Relaxed point defects in MgInAlO4 (Cmcm)

Each is one defect in a periodic cell, named by the atoms that it adds and removes. Nearby atoms may have rearranged, and its site needn't be the most stable one. Unless it was free, the lattice is the bulk crystal's, which may come from another functional.

O in place of one Al atom (Al11In12Mg12O49, charge -5), loosely relaxed in r2SCAN:
84
Lattice="8.6629 -4.3943 0 0 8.7885 6.3838 0 -8.7885 6.3838" pbc="T T T"
O 4.393 -4.211 1.583
O 7.089 -4.189 1.612
Mg 2.895 -1.402 1.565
O 1.556 0.153 1.617
Al 5.825 -2.824 1.695
O 6.748 -1.276 1.872
O 3.04 2.246 3.115
O 5.738 -6.595 3.227
O 8.516 -6.473 3.238
In 2.9 -4.305 3.226
In 8.657 -4.334 3.21
In 5.689 -0.167 3.244
O 5.188 -2.345 3.32
O 2.602 -2.196 3.303
O 0.148 2.188 3.309
O 7.27 -9.01 4.599
Al 5.863 2.987 4.606
Al 5.836 -5.715 4.717
Al 0.064 3.152 4.733
O 4.493 4.182 4.727
Mg 2.974 -7.337 4.794
Al 0.02 -5.675 4.763
O 4.387 -4.641 4.825
O 1.347 -4.492 4.827
O 7.076 -4.382 4.767
Al 2.791 -1.322 4.808
O 4.211 -0.133 4.848
O 7.365 -0.08 4.78
O 1.587 0.028 4.755
Mg 2.968 1.447 4.846
O 1.402 4.342 4.798
Mg 0.074 5.91 4.76
Mg 5.592 -3.052 4.983
Mg 8.357 -7.396 5.275
O 6.04 -6.722 6.081
O 5.794 2.136 6.125
O 8.639 -11.022 6.216
O 2.903 -2.312 6.216
O 0.08 2.306 6.246
O 2.721 6.546 6.202
O 5.444 -11.044 6.399
In 5.919 -8.927 6.44
In 0.005 -8.707 6.423
In 2.928 -4.431 6.429
In 5.812 0.01 6.394
In 0.043 0.271 6.358
In 2.931 4.45 6.385
O 2.909 -6.556 6.535
O 5.907 -2.098 6.598
O 0.222 -1.692 6.578
O 2.914 2.328 6.571
O 8.615 2.35 6.612
O 7.802 -8.246 7.055
Mg 8.63 -9.803 7.899
Mg 7.29 -6.488 7.873
O 4.437 -4.22 7.948
Mg 5.728 3.07 7.874
O 4.222 -8.701 7.963
Al 2.951 -7.438 8.018
O 1.59 -4.24 8.042
O 7.227 -4.224 7.994
Al 5.793 -3.138 8.011
Mg 1.632 -2.084 7.981
O 1.582 0.205 8.014
O 7.346 0.185 7.98
O 4.412 0.341 7.953
Al 2.951 1.315 8.017
Mg 0.021 3.096 7.997
O 1.341 4.617 8.015
Al 8.645 1.431 8.117
O 5.807 -2.147 9.443
O 0.078 -1.966 9.415
O 2.879 2.326 9.45
In 3.021 -4.387 9.546
O 6.024 -6.837 9.59
In 5.739 0.011 9.555
In 0.078 0.1 9.586
O 2.838 -2.254 9.703
O 0.057 2.179 9.687
O 7.154 -4.529 11.146
Mg 5.799 -3.051 11.125
Al 2.899 -1.295 11.128
O 4.247 -0.103 11.167
O 1.58 -0.044 11.219

O in place of one Al atom (Al11In12Mg12O49, charge -2, atomic moments summing to 0.9 μB), loosely relaxed in r2SCAN:
84
Lattice="8.6629 -4.3943 0 0 8.7885 6.3838 0 -8.7885 6.3838" pbc="T T T"
Mg 2.814 -1.443 1.475
O 4.432 -4.329 1.561
O 7.101 -4.321 1.566
Al 5.777 -3.11 1.592
O 1.537 0.142 1.566
O 5.776 -2.197 3.061
In 0.009 0.033 3.148
O 2.985 2.222 3.065
In 2.887 -4.422 3.179
O 2.908 -2.287 3.229
O 0.053 -2.105 3.233
In 5.763 -0.088 3.161
O 0.019 2.168 3.179
O 5.828 -6.655 3.274
Al 6.007 3.075 4.624
Al 5.836 -5.73 4.737
O 4.456 -4.552 4.73
O 7.136 -4.465 4.738
Al 2.861 -1.357 4.714
O 4.264 -0.19 4.747
O 1.591 -0.06 4.713
Al 0.031 3.004 4.69
O 4.51 4.213 4.731
O 7.315 -8.878 4.806
Mg 2.93 -7.406 4.756
Al 0 -5.659 4.799
O 1.37 -4.515 4.779
Mg 5.759 -2.998 4.805
O 7.337 -0.249 4.83
Mg 3.005 1.392 4.795
O 1.413 4.157 4.792
Mg 0.066 -2.957 4.988
Mg 0.205 5.627 5.217
O 5.856 -6.719 6.15
O 2.716 -2.334 6.124
O 5.885 2.106 6.069
O 2.783 6.446 6.103
O 0.068 2.138 6.191
O 8.629 -10.961 6.279
In 0.039 0.086 6.329
In 2.983 4.321 6.334
In 8.651 -13.083 6.387
In 5.702 -8.824 6.36
In 2.984 -4.451 6.373
In 5.798 -0.034 6.36
O 5.667 -10.947 6.527
O 2.911 -6.576 6.47
O 5.801 -2.138 6.522
O 2.928 2.223 6.54
O 8.649 -6.344 6.618
O 0.058 6.771 6.743
Mg 6.976 -6.44 7.77
Mg 8.652 -9.841 7.938
O 4.173 -8.75 7.94
O 1.525 -4.251 7.935
O 4.387 -4.211 7.947
Mg 1.612 -2.164 7.852
O 4.462 0.355 7.944
Mg 5.736 2.876 7.864
Mg 0.035 3.05 7.892
O 1.381 4.561 7.946
O 7.103 -8.595 7.956
Al 2.925 -7.461 7.96
O 7.18 -4.205 7.953
Al 5.741 -3.116 7.975
O 1.538 0.085 7.986
O 7.38 0.162 7.982
Al 2.932 1.212 7.979
Al 0.032 5.766 8.155
O 8.468 -6.239 9.216
O 5.758 -2.121 9.431
O 2.867 2.234 9.412
O 5.71 -6.667 9.516
In 2.971 -4.429 9.511
In 0.009 0.265 9.547
O 2.601 -2.322 9.643
In 5.808 -0.003 9.554
O 0.018 2.303 9.664
O 7.747 -6.628 10.372
Al 2.808 -1.351 11.04
O 4.194 -0.193 11.104
O 1.502 -0.088 11.146
O 7.15 -4.297 11.152
Mg 5.7 -2.955 11.162

O in place of one Al atom (Al11In12Mg12O49, charge -4, atomic moments summing to 0.9 μB), loosely relaxed in r2SCAN:
84
Lattice="8.6629 -4.3943 0 0 8.7885 6.3838 0 -8.7885 6.3838" pbc="T T T"
O 4.42 -4.184 1.582
O 7.11 -4.167 1.605
Al 5.864 -2.801 1.634
Mg 2.878 -1.407 1.591
O 1.552 0.152 1.611
O 6.78 -1.137 1.817
O 8.601 -6.469 3.135
O 2.997 2.237 3.106
In 2.923 -4.332 3.21
In 8.662 -4.331 3.193
O 5.787 -6.604 3.295
O 5.347 -2.291 3.271
O 2.702 -2.222 3.344
In 5.683 -0.111 3.255
O 0.106 2.179 3.319
O 7.311 -8.922 4.665
Al 5.857 3.006 4.669
O 4.481 4.193 4.747
Mg 0.071 5.894 4.71
Mg 2.952 -7.345 4.781
Al 0.016 -5.675 4.782
Al 5.822 -5.739 4.799
O 4.416 -4.597 4.82
O 1.351 -4.486 4.808
O 7.108 -4.45 4.784
Al 2.827 -1.325 4.838
O 7.353 -0.084 4.78
O 1.565 -0.023 4.771
Mg 2.925 1.441 4.839
Al 0.045 3.137 4.756
O 1.389 4.319 4.801
Mg 5.695 -3.052 4.928
O 4.205 -0.123 4.858
Mg 8.607 -7.357 4.987
O 8.646 -11.007 6.24
O 5.888 -6.709 6.212
O 2.803 -2.305 6.25
O 0.047 2.247 6.243
O 5.805 2.152 6.184
O 2.762 6.549 6.223
O 5.501 -10.996 6.37
In 5.834 -8.861 6.391
In 0.01 -8.712 6.405
In 2.964 -4.42 6.432
In 5.812 0.018 6.401
In 0.041 0.186 6.363
In 2.938 4.443 6.38
O 2.888 -6.548 6.519
O 8.635 2.339 6.543
O 5.857 -2.1 6.567
O 0.081 -1.841 6.554
O 2.893 2.314 6.565
O 7.718 -8.246 7.278
Mg 7.15 -6.406 7.928
Mg 0.047 -5.478 7.944
Mg 5.733 3.077 7.933
O 4.213 -8.705 7.973
Al 2.947 -7.436 8.002
O 1.59 -4.258 8.029
O 4.438 -4.214 7.971
O 7.215 -4.221 7.983
Al 5.785 -3.118 7.997
Mg 1.562 -2.142 7.987
O 1.559 0.169 7.983
O 7.367 0.167 7.973
O 4.423 0.347 7.969
Al 2.941 1.287 7.998
Mg 0.048 3.068 7.987
O 1.364 4.603 7.996
Al 0.004 5.804 8.028
O 5.825 -2.122 9.433
O 0.033 -1.949 9.391
O 2.888 2.311 9.431
O 5.979 -6.799 9.64
In 3.011 -4.4 9.555
In 5.771 0.017 9.557
In 0.066 0.108 9.592
O 2.792 -2.279 9.72
O 0.052 2.188 9.703
Mg 5.78 -3.045 11.105
Al 2.888 -1.306 11.134
O 4.238 -0.105 11.147
O 7.146 -4.507 11.156
O 1.575 -0.046 11.211

O in place of one In atom (Al12In11Mg12O49, charge +1), loosely relaxed in r2SCAN:
84
Lattice="8.6629 -4.3943 0 0 8.7885 6.3838 0 -8.7885 6.3838" pbc="T T T"
O 4.351 -4.223 1.568
Al 5.753 -3.067 1.63
Mg 2.953 -1.41 1.592
O 1.637 0.066 1.709
O 6.96 -4.32 1.805
O 2.883 2.277 3.031
O 8.641 -6.487 3.071
In 8.641 -4.359 3.082
O 5.717 -2.088 3.073
In 2.885 -4.381 3.186
In 5.768 0.01 3.189
O 5.726 -6.684 3.344
O 2.883 -2.277 3.326
O 8.645 -2.25 3.324
O 7.33 -8.855 4.747
Mg 0.002 5.8 4.661
Mg 2.879 -7.411 4.763
Al 0.016 -5.66 4.765
Al 5.778 -5.709 4.788
O 1.36 -4.46 4.752
O 4.423 -4.511 4.783
O 7.122 -4.514 4.799
Mg 5.787 -2.993 4.797
Mg 0.016 -2.938 4.799
Al 2.865 -1.315 4.778
Al 8.651 -1.313 4.778
O 1.511 -0.128 4.771
O 4.211 -0.104 4.783
O 7.32 -0.086 4.799
Mg 2.826 1.4 4.766
Al 5.753 3.045 4.793
O 1.334 4.298 4.77
O 4.425 4.267 4.806
O 8.65 -10.931 6.241
O 2.877 -2.256 6.244
O 0.018 2.134 6.222
O 2.821 6.517 6.227
O 5.746 -6.646 6.262
O 5.879 2.112 6.268
In 5.837 -8.774 6.38
In 2.892 -4.373 6.374
In 8.651 -4.375 6.378
In 5.728 -0.008 6.374
In 2.868 4.391 6.358
O 5.811 -10.912 6.541
O 2.827 -6.512 6.491
O 8.641 -6.497 6.517
O 5.78 -2.109 6.533
O 2.938 2.278 6.503
O 0.02 6.732 6.528
O 0.029 8.035 6.545
O 4.273 -8.651 7.941
Mg 8.627 -1.428 7.947
O 1.307 4.535 7.943
O 7.328 -8.651 7.994
Al 2.9 -7.47 7.957
Mg 0.021 -5.798 7.98
Mg 5.841 -5.781 8.002
O 1.37 -4.255 7.973
O 4.449 -4.285 7.965
O 7.147 -4.239 7.999
Al 0.016 -3.064 7.956
Al 5.783 -3.064 7.991
Mg 2.836 -1.388 7.981
O 1.52 0.147 7.959
O 4.22 0.131 7.985
O 7.296 0.132 7.961
Al 2.862 1.332 7.964
Mg 5.677 2.998 8.002
Al 8.63 1.272 8.113
O 0.027 -2.095 9.385
O 2.875 2.298 9.418
O 5.82 -2.12 9.462
In 2.92 -4.407 9.558
In 5.753 -0.004 9.582
O 5.744 -6.687 9.718
O 2.98 -2.31 9.684
In 0.02 0.029 9.688
O 0.007 2.164 9.703
O 1.676 -0.157 10.977
O 7.085 -4.587 11.088
Al 2.953 -1.343 11.133
Mg 5.88 -3.023 11.201
O 4.297 -0.14 11.206

O in place of one In atom (Al12In11Mg12O49, charge -1), loosely relaxed in r2SCAN:
84
Lattice="8.6629 -4.3943 0 0 8.7885 6.3838 0 -8.7885 6.3838" pbc="T T T"
Mg 3.052 -1.423 1.49
O 4.322 -4.233 1.607
O 1.68 0.035 1.694
O 6.919 -4.268 1.802
Al 5.682 -3.033 1.751
In 8.64 -4.371 3.043
O 2.861 2.261 3.049
O 8.654 -6.495 3.098
In 2.871 -4.393 3.196
O 2.891 -2.273 3.249
O 8.646 -2.24 3.185
O 5.722 -2.086 3.214
In 5.783 0.021 3.189
O 5.743 -6.676 3.302
O 7.33 -8.779 4.699
Al 0.001 -5.633 4.658
Al 2.877 -1.322 4.707
Al 8.647 -1.311 4.657
O 1.521 -0.128 4.74
O 1.319 4.293 4.737
Mg 0.035 5.854 4.715
Mg 2.855 -7.426 4.796
Al 5.782 -5.727 4.757
O 1.355 -4.459 4.765
O 4.437 -4.512 4.801
O 7.126 -4.523 4.796
Mg 0.028 -2.916 4.831
O 4.212 -0.099 4.792
O 7.329 -0.07 4.786
Mg 2.845 1.417 4.798
Al 5.745 3.079 4.752
O 4.337 4.162 4.816
Mg 5.8 -2.994 4.932
O 8.237 -10.949 6.026
O 8.643 -2.272 6.104
O 5.758 -6.642 6.239
O 2.899 -2.274 6.171
O 5.858 2.124 6.241
O 2.71 6.496 6.154
In 2.876 4.389 6.348
In 5.828 -8.757 6.37
In 2.924 -4.389 6.384
In 8.661 -4.384 6.36
In 5.739 0.014 6.376
O 2.758 -6.504 6.515
O 0.003 -2.102 6.553
O 2.882 2.272 6.551
O 0.045 6.703 6.607
O 5.539 -10.851 6.7
O 5.789 -2.087 6.672
O 0.05 7.994 6.889
Mg 8.659 -10.265 7.77
Mg 8.613 -1.447 7.848
O 1.359 -4.301 7.923
Mg 2.832 -1.395 7.91
O 1.522 0.143 7.923
O 1.304 4.497 7.95
O 7.329 -8.67 7.966
O 4.289 -8.607 7.959
Al 2.911 -7.454 7.967
Mg 5.871 -5.777 7.976
O 4.477 -4.28 7.993
O 7.166 -4.223 7.996
Al 0.025 -3.092 7.975
O 4.213 0.126 7.986
O 7.3 0.128 7.955
Al 2.856 1.333 8.013
Mg 5.67 3.017 7.972
Al 8.646 1.249 8.149
Al 5.803 -3.045 8.15
O 0.031 -2.122 9.395
O 2.911 2.289 9.462
In 2.931 -4.416 9.565
O 2.972 -2.316 9.602
O 5.888 -2.133 9.64
In 5.735 -0.013 9.586
O 0.054 2.182 9.607
O 5.745 -6.684 9.685
In 0.03 0.023 9.684
O 1.694 -0.163 10.921
O 7.091 -4.615 11.039
Al 2.957 -1.364 11.065
O 4.283 -0.132 11.212
Mg 6.452 -2.86 11.515

O in place of one In atom (Al12In11Mg12O49, charge -3), loosely relaxed in r2SCAN:
84
Lattice="8.6629 -4.3943 0 0 8.7885 6.3838 0 -8.7885 6.3838" pbc="T T T"
O 0.587 -1.448 0.914
Mg 2.633 -1.343 1.396
O 4.36 -4.262 1.567
Al 5.705 -3.036 1.703
O 6.959 -4.233 1.785
O 1.756 0.292 1.98
In 8.643 -4.417 2.995
O 5.698 -6.641 3.182
In 2.879 -4.37 3.169
O 2.82 -2.247 3.176
O 5.69 -2.092 3.172
In 5.781 -0.002 3.16
O 3.02 2.374 3.207
O 8.506 -6.561 3.296
O 8.64 -2.228 3.257
Al 2.853 -1.32 4.649
Al 5.718 3.06 4.63
Al 0.015 -5.701 4.686
Al 5.807 -5.718 4.655
Al 8.648 -1.284 4.694
O 7.311 -8.897 4.762
O 1.364 -4.474 4.761
O 4.452 -4.504 4.761
O 7.126 -4.495 4.791
O 1.524 -0.119 4.825
O 4.205 -0.119 4.754
O 7.306 -0.068 4.777
O 1.33 4.318 4.763
O 4.425 4.319 4.793
Mg 0.042 5.887 4.814
Mg 2.733 -7.394 4.921
Mg 5.814 -2.985 4.877
Mg 2.854 1.405 4.878
Mg 8.639 -7.397 4.964
O 5.878 -6.671 6.119
O 0.027 -6.624 6.085
O 2.902 -2.288 6.112
O 8.61 -2.234 6.147
O 5.588 2.102 6.095
O 2.882 6.494 6.067
In 5.8 -8.794 6.367
In 2.917 -4.389 6.363
In 8.659 -4.363 6.357
In 5.754 0.025 6.374
In 2.887 4.419 6.359
O 5.743 -10.888 6.619
O 2.996 -6.473 6.632
O 0.054 -2.095 6.644
O 5.762 -2.072 6.604
O 8.206 2.107 6.576
O 2.786 2.317 6.606
Mg 0.044 -5.932 7.827
Mg 5.871 -5.768 7.846
Mg 2.807 -1.363 7.827
Mg 5.847 3.023 7.813
O 4.306 -8.644 7.927
O 4.484 -4.26 7.949
Mg 8.651 -1.368 7.873
O 7.358 -8.703 7.965
O 1.389 -4.299 7.963
O 7.152 -4.221 7.95
Al 0.031 -3.113 8.047
O 4.186 0.144 7.959
O 7.282 0.119 8.023
O 1.509 0.166 7.955
O 1.302 4.556 7.97
Al 3.029 -7.381 8.133
Al 5.801 -3.031 8.068
Al 2.849 1.365 8.07
Al 8.646 1.387 8.162
O 2.957 -2.258 9.531
O 0.037 -2.14 9.463
O 5.791 -2.114 9.545
O 2.846 2.292 9.543
O 5.77 -6.687 9.55
In 2.934 -4.339 9.566
O 8.659 -2.219 9.589
In 5.755 0.023 9.572
In 0.014 0.026 9.702
O 7.038 -4.598 10.969
Al 2.958 -1.326 11.007
O 1.658 -0.173 10.962
O 4.27 -0.088 11.17
Mg 6.008 -3.004 11.306

O in place of one In atom (Al12In11Mg12O49, charge -2, atomic moments summing to 0.9 μB), loosely relaxed in r2SCAN:
84
Lattice="8.6629 -4.3943 0 0 8.7885 6.3838 0 -8.7885 6.3838" pbc="T T T"
Mg 2.931 -1.352 1.525
O 4.319 -4.231 1.608
O 6.91 -4.243 1.812
Al 5.677 -3.023 1.756
O 1.713 0.147 1.8
In 8.652 -4.373 2.971
O 8.648 -6.509 3.055
O 2.918 2.319 3.104
In 2.879 -4.385 3.198
O 8.64 -2.229 3.183
O 5.692 -2.08 3.223
In 5.766 0.015 3.184
O 5.75 -6.676 3.293
O 2.866 -2.266 3.266
O 7.344 -8.784 4.699
Al 5.794 -5.724 4.748
Al 0.019 -5.628 4.651
Al 2.871 -1.313 4.723
Al 8.642 -1.315 4.652
Mg 8.645 1.424 4.662
Al 5.724 3.085 4.75
O 1.305 4.297 4.735
Mg 2.867 -7.411 4.832
O 1.368 -4.453 4.77
O 4.451 -4.504 4.801
O 7.137 -4.532 4.788
Mg 0.034 -2.908 4.799
O 1.514 -0.131 4.77
O 4.197 -0.088 4.799
O 7.302 -0.098 4.771
Mg 2.826 1.426 4.823
O 4.337 4.194 4.839
Mg 5.834 -2.993 4.928
O 8.292 -10.971 6.006
O 8.615 -2.276 6.095
O 5.775 -6.636 6.233
O 2.897 -2.266 6.19
O 5.77 2.125 6.236
O 2.747 6.524 6.189
In 0 0.005 6.349
In 5.826 -8.758 6.375
In 2.942 -4.379 6.392
In 5.731 0.019 6.379
In 2.865 4.418 6.36
O 0.01 -2.113 6.531
O 8.579 2.06 6.519
O 2.802 -6.486 6.555
O 2.826 2.291 6.573
O 5.616 -10.847 6.697
O 5.773 -2.087 6.669
O 0.046 7.799 6.703
Mg 0.006 -5.895 7.761
Mg 8.631 -1.471 7.846
O 1.369 -4.302 7.922
Mg 2.821 -1.381 7.927
O 1.516 0.156 7.931
O 7.342 -8.677 7.96
O 4.303 -8.598 7.953
Al 2.931 -7.419 8.035
Mg 5.88 -5.772 7.976
O 4.489 -4.272 8.001
O 7.173 -4.218 7.983
Al 0.032 -3.103 7.951
O 4.201 0.131 7.993
O 7.282 0.074 7.974
Al 2.854 1.348 8.033
Mg 5.705 3.038 7.964
O 1.303 4.472 7.973
Al 8.625 1.217 8.114
Al 5.812 -3.039 8.15
O 0.047 -2.121 9.362
O 2.92 2.294 9.489
In 2.938 -4.386 9.585
O 2.978 -2.296 9.62
O 5.892 -2.134 9.643
In 5.738 -0.017 9.591
O 0.061 2.177 9.606
O 5.768 -6.688 9.685
In 0.037 0.019 9.694
O 1.718 -0.14 10.908
O 7.066 -4.614 10.994
Al 2.961 -1.353 11.094
O 4.293 -0.12 11.219
Mg 6.491 -2.863 11.522

Mg in place of one O atom (Al12In12Mg13O47, charge +2), loosely relaxed in r2SCAN:
84
Lattice="8.6629 -4.3943 0 0 8.7885 6.3838 0 -8.7885 6.3838" pbc="T T T"
O 7.006 -4.157 1.543
Mg 7.384 -1.883 1.513
O 1.591 0.279 1.541
Al 5.408 -3.151 1.578
O 4.307 -0.051 1.628
Mg 2.601 -1.453 1.674
O 2.759 2.279 2.944
O 5.908 -2.152 2.951
O 0.111 -1.97 2.973
In 2.799 -4.447 3.237
In 5.777 0.029 3.242
In 8.646 -4.153 3.254
O 5.851 -6.687 3.393
O 3.003 -2.325 3.361
Mg 8.652 -7.304 4.732
O 1.35 4.194 4.723
Mg 0.013 5.756 4.748
O 7.31 -8.892 4.829
Mg 2.856 -7.382 4.82
Al 5.777 -5.725 4.839
O 4.441 -4.51 4.773
Mg 5.794 -2.982 4.77
Al 2.916 -1.334 4.802
O 7.329 -0.196 4.753
O 1.575 -0.131 4.795
O 4.259 -0.123 4.777
Mg 2.908 1.409 4.755
Al 0.006 2.992 4.783
Al 5.776 3.056 4.83
O 4.433 4.271 4.846
Al 8.662 -10.079 4.886
O 1.346 -4.489 4.862
O 7.119 -4.528 4.852
O 5.662 -6.64 6.326
O 2.899 -2.218 6.293
O 0.02 2.1 6.267
O 5.845 2.098 6.276
O 2.945 6.465 6.341
O 8.658 -10.988 6.426
In 5.757 -8.731 6.356
In 3.018 -4.291 6.374
In 0.047 -0.029 6.411
In 5.774 -0.008 6.412
In 2.786 4.335 6.391
In 8.619 4.341 6.408
O 8.597 -6.545 6.528
O 5.778 -2.111 6.51
O 2.893 2.24 6.5
O 0.071 6.636 6.496
O 5.828 -10.913 6.589
O 2.836 -6.483 6.6
Mg 1.272 -6.166 7.879
O 7.281 -8.702 7.99
Al 3.174 -7.555 7.962
Mg 5.966 -5.765 8.034
O 4.494 -4.267 8.008
O 1.465 -4.23 7.991
O 7.188 -4.192 8.017
Al 0.02 -3.147 7.965
Al 5.81 -3.03 7.987
Mg 2.898 -1.391 8.047
Mg 8.619 -1.444 8.049
O 1.547 0.121 8.02
O 4.243 0.139 8.006
O 7.303 0.132 8.017
Al 2.889 1.334 7.987
Al 8.636 1.34 7.985
Mg 5.793 2.95 8.028
O 4.287 4.344 8.006
O 1.301 4.502 8.015
O 8.564 -6.541 9.404
O 5.751 -2.102 9.458
O 2.88 2.246 9.469
In 3.004 -4.331 9.611
In 0.036 -0.01 9.608
In 5.754 0 9.599
O 5.641 -6.657 9.735
O 2.846 -2.252 9.795
O 0.006 2.116 9.841
O 7.124 -4.521 11.191
Mg 5.788 -2.984 11.186
O 4.21 -0.116 11.232
Al 2.878 -1.342 11.274
O 1.525 -0.132 11.25

Mg in place of one O atom (Al12In12Mg13O47, charge +4), loosely relaxed in r2SCAN:
84
Lattice="8.6629 -4.3943 0 0 8.7885 6.3838 0 -8.7885 6.3838" pbc="T T T"
O 7.214 -4.27 1.63
O 1.494 0.096 1.643
O 4.52 -4.211 1.69
Al 5.918 -3.025 1.668
Mg 2.902 -1.363 1.677
O 0.269 -2.366 2.987
O 2.448 2.34 2.967
In 8.639 -4.734 3.136
In 2.761 -4.485 3.109
O 6.075 -2.149 3.21
In 5.819 0.064 3.155
O 6.062 -6.598 3.366
O 3.081 -2.326 3.393
Mg 3.06 1.463 4.619
O 7.242 -9.105 4.742
Mg 8.47 -7.514 4.728
Mg 2.901 -7.349 4.728
O 1.307 -4.569 4.744
O 4.347 -4.594 4.739
O 7.234 -4.354 4.74
Mg 4.708 -2.673 4.665
O 4.168 -0.201 4.721
O 1.445 -0.013 4.702
Al 5.827 3.119 4.744
Mg 0.012 5.614 4.742
Al 0.02 -5.818 4.799
Al 5.829 -5.597 4.794
Al 2.677 -1.26 4.763
O 7.201 -0.131 4.777
Mg 7.261 -2.153 4.945
O 1.584 4.33 4.981
O 3.011 -2.302 6.122
O 5.87 -6.647 6.206
O 5.574 2.229 6.222
O 8.631 -11.132 6.27
In 2.816 -4.447 6.335
O 5.795 -2.168 6.298
In 5.719 0.109 6.32
Al 1.246 3.229 6.306
In 3.443 4.796 6.307
O 2.839 6.722 6.288
In 5.745 -8.8 6.367
O 0.073 -2.172 6.416
O 8.584 -2.249 6.415
In 0 -0.08 6.398
O 8.565 2.209 6.45
O 2.737 2.297 6.426
O 5.69 -10.966 6.535
O 2.833 -6.542 6.486
O 1.359 4.36 7.714
Al 5.652 -3.127 7.78
O 7.347 -8.733 7.938
Al 8.63 -7.45 7.917
Mg 0.191 -5.753 7.869
O 4.352 -4.305 7.906
O 7.088 -4.244 7.91
Mg 2.893 -1.458 7.912
O 1.552 0.059 7.909
O 4.225 0.12 7.893
O 7.232 0.14 7.934
Al 2.865 1.293 7.911
Al 0.01 5.591 7.854
O 4.222 -8.612 8.012
Al 2.823 -7.454 7.95
Mg 5.739 -5.814 7.954
O 1.365 -4.19 7.958
Mg 5.813 2.996 7.995
Mg 7.81 -1.73 8.233
O 5.953 -2.068 9.155
O 3.021 2.246 9.341
O 8.547 -6.572 9.414
In 5.702 0.097 9.534
In 2.877 -4.354 9.559
In 0.048 -0.088 9.555
O 5.507 -6.641 9.711
O 2.93 -2.251 9.688
O 0.075 2.007 9.753
O 4.564 -4.371 11.008
Mg 6.018 -2.852 11.033
O 7.184 -4.517 11.131
Al 2.894 -1.274 11.127
O 1.562 -0.093 11.125
O 4.263 -0.092 11.115
In 0.052 -0.077 12.719

Mg in place of one O atom (Al12In12Mg13O47, charge +3, atomic moments summing to 0.5 μB), relaxed in r2SCAN:
84
Lattice="8.6629 -4.3943 0 0 8.7885 6.3838 0 -8.7885 6.3838" pbc="T T T"
O 7.155 -4.306 1.543
Al 5.898 -3.038 1.634
O 1.561 0.105 1.583
O 4.488 -4.22 1.683
Mg 2.901 -1.367 1.682
O 0.191 -2.186 2.968
O 2.659 2.306 2.993
In 2.757 -4.485 3.107
In 8.656 -4.455 3.127
O 5.997 -2.164 3.181
In 5.81 0.049 3.154
O 5.948 -6.603 3.357
O 3.047 -2.33 3.404
O 7.252 -9.056 4.732
Mg 2.9 -7.363 4.73
Mg 8.474 -7.438 4.687
O 4.318 -4.594 4.734
O 1.294 -4.532 4.726
Mg 4.716 -2.682 4.664
O 4.162 -0.209 4.73
Mg 3.017 1.435 4.685
Al 5.853 3.1 4.737
Mg 0.02 5.601 4.73
Al 0.015 -5.786 4.831
Al 5.799 -5.607 4.793
O 7.178 -4.389 4.795
Al 2.674 -1.274 4.783
O 7.211 -0.142 4.765
O 1.476 -0.008 4.785
Mg 7.314 -2.174 4.871
O 1.596 4.318 4.994
O 3.013 -2.314 6.144
O 5.857 -6.658 6.201
O 5.566 2.209 6.209
O 8.656 -11.108 6.294
In 2.79 -4.461 6.339
O 5.815 -2.168 6.272
In 5.728 0.087 6.311
Al 1.225 3.248 6.34
In 3.451 4.78 6.275
O 2.861 6.713 6.291
In 5.756 -8.806 6.354
In 8.639 -4.486 6.404
O 0.08 -2.197 6.432
O 8.568 -2.238 6.448
O 8.584 2.212 6.417
O 5.708 -10.976 6.493
O 2.881 -6.545 6.473
O 2.719 2.316 6.465
O 1.312 4.391 7.749
Al 5.672 -3.122 7.755
O 7.328 -8.745 7.939
Al 2.88 -7.457 7.937
Al 8.64 -7.501 7.916
Mg 5.748 -5.815 7.941
O 4.366 -4.295 7.885
O 7.089 -4.253 7.926
Mg 2.888 -1.466 7.928
O 1.542 0.048 7.922
O 4.21 0.119 7.885
O 7.224 0.19 7.949
Al 2.845 1.286 7.921
Al 8.656 1.28 7.879
O 4.256 -8.64 7.998
Mg 0.101 -5.846 7.999
O 1.348 -4.279 7.981
Mg 5.812 2.987 7.981
Mg 7.826 -1.681 8.253
O 5.955 -2.054 9.131
O 8.622 -6.595 9.401
O 2.95 2.239 9.351
In 2.899 -4.385 9.55
In 5.684 0.099 9.535
In 0.047 -0.097 9.558
O 5.635 -6.646 9.689
O 2.948 -2.279 9.695
O 0.02 2.012 9.798
O 4.595 -4.388 10.984
Mg 6.043 -2.87 11
O 7.201 -4.528 11.128
Al 2.892 -1.29 11.128
O 1.569 -0.104 11.116
O 4.255 -0.107 11.112
In 0.059 -0.064 12.719
